Relaxed structures from a DFT study of SiF4 adsorbed on W(110), with half a layer of O in threefold hollows (2×1)

They can include metastable forms and reference structures, such as a clean host or a free molecule. Learned potentials proposed many of the starting structures, and made any amorphous part.

A slab (F4O8SiW64), relaxed in r2SCAN+rVV10 with the first 32 atoms held:
77
Lattice="10.9511 0 0 -3.6504 10.3248 0 0 0 25" pbc="T T F"
W 0.913 1.291 5
W 3.65 1.291 5
W 6.388 1.291 5
W 9.126 1.291 5
W 0 3.872 5
W 2.738 3.872 5
W 5.476 3.872 5
W 8.213 3.872 5
W -0.913 6.453 5
W 1.825 6.453 5
W 4.563 6.453 5
W 7.301 6.453 5
W -1.825 9.034 5
W 0.913 9.034 5
W 3.65 9.034 5
W 6.388 9.034 5
W 0 0 7.235
W 2.738 0 7.235
W 5.476 0 7.235
W 8.213 0 7.235
W -0.913 2.581 7.235
W 1.825 2.581 7.235
W 4.563 2.581 7.235
W 7.301 2.581 7.235
W -1.825 5.162 7.235
W 0.913 5.162 7.235
W 3.65 5.162 7.235
W 6.388 5.162 7.235
W -2.738 7.744 7.235
W 0 7.744 7.235
W 2.738 7.744 7.235
W 5.476 7.744 7.235
W 0.903 1.3 9.499
W 3.633 1.302 9.46
W 6.379 1.3 9.499
W 9.108 1.302 9.461
W -0.009 3.881 9.499
W 2.72 3.883 9.461
W 5.466 3.882 9.499
W 8.195 3.882 9.461
W -0.921 6.463 9.499
W 1.808 6.464 9.461
W 4.554 6.463 9.499
W 7.283 6.464 9.461
W -1.835 9.043 9.5
W 0.895 9.045 9.461
W 3.641 9.044 9.499
W 6.37 9.046 9.461
W 5.378 0.084 11.664
W 10.854 0.082 11.664
W 1.841 2.557 11.717
W 7.317 2.557 11.717
W 4.465 2.664 11.663
W 9.941 2.664 11.663
W 0.928 5.139 11.717
W 6.404 5.137 11.716
W 3.551 5.246 11.664
W 9.027 5.243 11.661
W 0.017 7.719 11.716
W 5.491 7.718 11.717
W 2.639 7.827 11.663
W 8.11 7.823 11.661
W -0.895 10.304 11.714
W 4.579 10.3 11.717
O 1.336 0.91 12.853
O 6.81 0.909 12.856
O 0.422 3.49 12.855
O 5.896 3.49 12.855
O -0.494 6.069 12.854
O 4.985 6.071 12.856
O -1.4 8.657 12.857
O 4.072 8.652 12.855
F 8.405 7.125 14.906
F -0.108 7.927 15.233
F -2.063 9.575 15.498
Si -1.594 8.099 15.68
F -1.683 7.736 17.196

A slab (F4O8SiW64), relaxed in r2SCAN+rVV10 with the first 32 atoms held:
77
Lattice="10.9511 0 0 -3.6504 10.3248 0 0 0 25" pbc="T T F"
W 0.913 1.291 5
W 3.65 1.291 5
W 6.388 1.291 5
W 9.126 1.291 5
W 0 3.872 5
W 2.738 3.872 5
W 5.476 3.872 5
W 8.213 3.872 5
W -0.913 6.453 5
W 1.825 6.453 5
W 4.563 6.453 5
W 7.301 6.453 5
W -1.825 9.034 5
W 0.913 9.034 5
W 3.65 9.034 5
W 6.388 9.034 5
W 0 0 7.235
W 2.738 0 7.235
W 5.476 0 7.235
W 8.213 0 7.235
W -0.913 2.581 7.235
W 1.825 2.581 7.235
W 4.563 2.581 7.235
W 7.301 2.581 7.235
W -1.825 5.162 7.235
W 0.913 5.162 7.235
W 3.65 5.162 7.235
W 6.388 5.162 7.235
W -2.738 7.744 7.235
W 0 7.744 7.235
W 2.738 7.744 7.235
W 5.476 7.744 7.235
W 0.903 1.3 9.499
W 3.632 1.302 9.461
W 6.379 1.3 9.499
W 9.108 1.302 9.46
W -0.009 3.881 9.499
W 2.719 3.883 9.46
W 5.466 3.882 9.499
W 8.195 3.883 9.461
W -0.922 6.463 9.5
W 1.807 6.465 9.46
W 4.554 6.463 9.5
W 7.283 6.464 9.461
W -1.835 9.044 9.5
W 0.895 9.045 9.461
W 3.641 9.044 9.5
W 6.37 9.046 9.461
W 5.377 0.084 11.663
W 10.853 0.084 11.663
W 1.841 2.557 11.717
W 7.317 2.557 11.717
W 4.465 2.664 11.664
W 9.94 2.665 11.663
W 0.928 5.138 11.717
W 6.404 5.138 11.716
W 3.548 5.243 11.658
W 9.027 5.246 11.664
W 0.016 7.719 11.718
W 5.493 7.723 11.715
W 2.639 7.825 11.665
W 8.116 7.828 11.663
W -0.896 10.3 11.717
W 4.58 10.302 11.716
O 1.334 0.908 12.855
O 6.81 0.908 12.855
O 0.421 3.49 12.856
O 5.897 3.489 12.854
O -0.491 6.071 12.856
O 4.984 6.067 12.859
O -1.404 8.652 12.855
O 4.071 8.657 12.853
F 5.805 7.632 15.046
F 3.374 6.746 15.086
F 5.34 5.156 15.539
Si 4.809 6.614 15.692
F 4.714 6.947 17.215

A slab (F4O8SiW64), relaxed in r2SCAN+rVV10 with the first 32 atoms held:
77
Lattice="10.9511 0 0 -3.6504 10.3248 0 0 0 25" pbc="T T F"
W 0.913 1.291 5
W 3.65 1.291 5
W 6.388 1.291 5
W 9.126 1.291 5
W 0 3.872 5
W 2.738 3.872 5
W 5.476 3.872 5
W 8.213 3.872 5
W -0.913 6.453 5
W 1.825 6.453 5
W 4.563 6.453 5
W 7.301 6.453 5
W -1.825 9.034 5
W 0.913 9.034 5
W 3.65 9.034 5
W 6.388 9.034 5
W 0 0 7.235
W 2.738 0 7.235
W 5.476 0 7.235
W 8.213 0 7.235
W -0.913 2.581 7.235
W 1.825 2.581 7.235
W 4.563 2.581 7.235
W 7.301 2.581 7.235
W -1.825 5.162 7.235
W 0.913 5.162 7.235
W 3.65 5.162 7.235
W 6.388 5.162 7.235
W -2.738 7.744 7.235
W 0 7.744 7.235
W 2.738 7.744 7.235
W 5.476 7.744 7.235
W 6.375 9.054 9.449
W 0.903 1.3 9.496
W 3.631 1.297 9.458
W 6.375 1.301 9.498
W 9.105 1.305 9.459
W -0.01 3.879 9.497
W 2.725 3.887 9.474
W 5.455 3.894 9.509
W 8.191 3.884 9.456
W -0.919 6.461 9.494
W 1.821 6.457 9.47
W 4.556 6.464 9.516
W 7.284 6.467 9.457
W -1.833 9.043 9.499
W 0.897 9.043 9.457
W 3.641 9.046 9.494
W 2.647 7.816 11.648
W 5.379 0.076 11.664
W 10.853 0.084 11.658
W 1.829 2.537 11.707
W 4.461 2.632 11.655
W 7.304 2.565 11.715
W 9.926 2.656 11.662
W 0.899 5.12 11.704
W 6.407 5.139 11.706
W 9.003 5.248 11.657
W 0.022 7.712 11.712
W 5.505 7.763 11.685
W 8.127 7.832 11.66
W -0.891 10.292 11.715
W 4.576 10.307 11.711
W 3.492 5.183 11.776
O 1.33 0.896 12.847
O 6.811 0.913 12.849
O 0.416 3.477 12.847
O -0.495 6.057 12.843
O 4.098 8.659 12.842
O 5.885 3.494 12.851
O -1.398 8.649 12.852
O 5.101 6.145 12.999
F 3.361 4.918 13.846
Si 4.664 6.062 14.664
F 3.423 6.919 15.124
F 5.844 7.053 15.098
F 5.066 4.801 15.508

A slab (F4O8SiW64), relaxed in r2SCAN+rVV10 with the first 32 atoms held:
77
Lattice="10.9511 0 0 -3.6504 10.3248 0 0 0 25" pbc="T T F"
W 0.913 1.291 5
W 3.65 1.291 5
W 6.388 1.291 5
W 9.126 1.291 5
W 0 3.872 5
W 2.738 3.872 5
W 5.476 3.872 5
W 8.213 3.872 5
W -0.913 6.453 5
W 1.825 6.453 5
W 4.563 6.453 5
W 7.301 6.453 5
W -1.825 9.034 5
W 0.913 9.034 5
W 3.65 9.034 5
W 6.388 9.034 5
W 0 0 7.235
W 2.738 0 7.235
W 5.476 0 7.235
W 8.213 0 7.235
W -0.913 2.581 7.235
W 1.825 2.581 7.235
W 4.563 2.581 7.235
W 7.301 2.581 7.235
W -1.825 5.162 7.235
W 0.913 5.162 7.235
W 3.65 5.162 7.235
W 6.388 5.162 7.235
W -2.738 7.744 7.235
W 0 7.744 7.235
W 2.738 7.744 7.235
W 5.476 7.744 7.235
W 0.903 1.3 9.499
W 3.632 1.302 9.461
W 6.378 1.301 9.499
W 9.108 1.302 9.46
W -0.01 3.882 9.5
W 2.719 3.883 9.461
W 5.466 3.882 9.499
W 8.195 3.883 9.461
W -0.922 6.463 9.499
W 1.807 6.464 9.461
W 4.554 6.463 9.499
W 7.283 6.464 9.46
W -1.835 9.044 9.5
W 0.894 9.045 9.461
W 3.641 9.044 9.5
W 6.37 9.046 9.461
W 5.378 0.083 11.664
W 10.853 0.084 11.664
W 1.841 2.557 11.717
W 7.316 2.557 11.717
W 4.465 2.665 11.663
W 9.94 2.664 11.663
W 0.928 5.138 11.717
W 6.404 5.139 11.717
W 3.551 5.243 11.662
W 9.027 5.246 11.663
W 0.016 7.719 11.718
W 5.492 7.72 11.716
W 2.634 7.825 11.662
W 8.115 7.828 11.662
W -0.897 10.3 11.717
W 4.58 10.304 11.714
O 1.334 0.909 12.856
O 6.81 0.91 12.854
O 0.421 3.49 12.855
O 5.897 3.491 12.855
O -0.492 6.071 12.856
O 4.982 6.069 12.853
O -1.404 8.652 12.855
O 4.075 8.656 12.857
F 3.113 7.18 15.039
F 5.583 7.952 15.108
F 3.689 9.637 15.523
Si 4.147 8.156 15.693
F 4.205 7.83 17.219

A slab (F4O8SiW64), relaxed in rev-vdW-DF2 with the first 32 atoms held:
77
Lattice="10.9873 0 0 -3.6624 10.3589 0 0 0 25.0825" pbc="T T F"
W 0.916 1.295 5.017
W 3.662 1.295 5.017
W 6.409 1.295 5.017
W 9.156 1.295 5.017
W 0 3.885 5.017
W 2.747 3.885 5.017
W 5.494 3.885 5.017
W 8.24 3.885 5.017
W -0.916 6.474 5.017
W 1.831 6.474 5.017
W 4.578 6.474 5.017
W 7.325 6.474 5.017
W -1.831 9.064 5.017
W 0.916 9.064 5.017
W 3.662 9.064 5.017
W 6.409 9.064 5.017
W 0 0 7.259
W 2.747 0 7.259
W 5.494 0 7.259
W 8.24 0 7.259
W -0.916 2.59 7.259
W 1.831 2.59 7.259
W 4.578 2.59 7.259
W 7.325 2.59 7.259
W -1.831 5.179 7.259
W 0.916 5.179 7.259
W 3.662 5.179 7.259
W 6.409 5.179 7.259
W -2.747 7.77 7.259
W 0 7.77 7.259
W 2.747 7.77 7.259
W 5.494 7.77 7.259
W 0.905 1.305 9.528
W 3.644 1.308 9.489
W 6.399 1.305 9.529
W 9.137 1.308 9.49
W -0.011 3.894 9.529
W 2.728 3.898 9.489
W 5.483 3.895 9.529
W 8.221 3.897 9.489
W -0.926 6.484 9.528
W 1.812 6.487 9.489
W 4.567 6.484 9.528
W 7.306 6.487 9.489
W -1.842 9.074 9.529
W 0.897 9.077 9.489
W 3.652 9.074 9.529
W 6.39 9.077 9.489
W 5.39 0.091 11.701
W 10.884 0.09 11.701
W 1.841 2.571 11.748
W 7.335 2.571 11.748
W 4.474 2.68 11.7
W 9.968 2.68 11.701
W 0.925 5.161 11.748
W 6.419 5.16 11.748
W 3.559 5.27 11.7
W 9.052 5.268 11.699
W 5.503 7.749 11.748
W 0.01 7.75 11.746
W 2.643 7.86 11.7
W 8.133 7.858 11.698
W -0.905 10.342 11.746
W 4.588 10.34 11.748
O 1.341 0.917 12.898
O 6.834 0.916 12.9
O 0.425 3.506 12.9
O 5.918 3.506 12.899
O -0.493 6.095 12.898
O 5.003 6.096 12.899
O -1.404 8.688 12.902
O 4.087 8.685 12.9
F -2.503 7.18 15.163
F -0.042 7.982 15.399
F -1.992 9.656 15.688
Si -1.523 8.17 15.903
F -1.567 7.842 17.443

A slab (F4O8SiW64), relaxed in vdW-DF2 with the first 32 atoms held:
77
Lattice="11.2424 0 0 -3.7475 10.5994 0 0 0 25.665" pbc="T T F"
W 0.937 1.325 5.133
W 3.747 1.325 5.133
W 6.558 1.325 5.133
W 9.369 1.325 5.133
W 0 3.975 5.133
W 2.811 3.975 5.133
W 5.622 3.975 5.133
W 8.431 3.975 5.133
W -0.937 6.625 5.133
W 1.873 6.625 5.133
W 4.684 6.625 5.133
W 7.495 6.625 5.133
W -1.874 9.274 5.133
W 0.937 9.274 5.133
W 3.747 9.274 5.133
W 6.558 9.274 5.133
W 0 0 7.428
W 2.811 0 7.428
W 5.622 0 7.428
W 8.431 0 7.428
W -0.937 2.65 7.428
W 1.873 2.65 7.428
W 4.684 2.65 7.428
W 7.495 2.65 7.428
W -1.874 5.299 7.428
W 0.937 5.299 7.428
W 3.747 5.299 7.428
W 6.558 5.299 7.428
W -2.811 7.95 7.428
W 0 7.95 7.428
W 2.811 7.95 7.428
W 5.622 7.95 7.428
W 3.728 1.338 9.711
W 9.349 1.338 9.712
W 2.791 3.988 9.711
W 8.412 3.987 9.711
W 1.855 6.637 9.711
W 7.475 6.637 9.711
W 0.918 9.288 9.711
W 6.538 9.288 9.711
W 0.928 1.335 9.753
W 6.55 1.335 9.754
W -0.008 3.985 9.754
W 5.613 3.985 9.754
W -0.945 6.635 9.753
W 4.676 6.634 9.753
W -1.882 9.284 9.753
W 3.739 9.284 9.754
W 5.506 0.092 11.975
W 11.127 0.09 11.975
W 1.902 2.62 12.027
W 7.524 2.62 12.027
W 4.568 2.74 11.975
W 10.19 2.741 11.975
W 0.966 5.27 12.027
W 6.587 5.269 12.027
W 3.631 5.391 11.975
W 9.253 5.389 11.974
W 0.029 7.92 12.024
W 5.65 7.919 12.027
W 2.695 8.041 11.974
W 8.312 8.04 11.97
W -0.907 10.571 12.025
W 4.714 10.569 12.027
O 1.376 0.925 13.178
O 6.997 0.924 13.179
O 0.438 3.575 13.179
O 6.059 3.574 13.179
O -0.501 6.223 13.178
O 5.122 6.224 13.178
O -1.433 8.875 13.181
O 4.186 8.874 13.179
F -2.499 7.341 15.501
F -0.019 8.157 15.689
F -1.981 9.838 16.011
Si -1.501 8.344 16.224
F -1.514 8.02 17.777
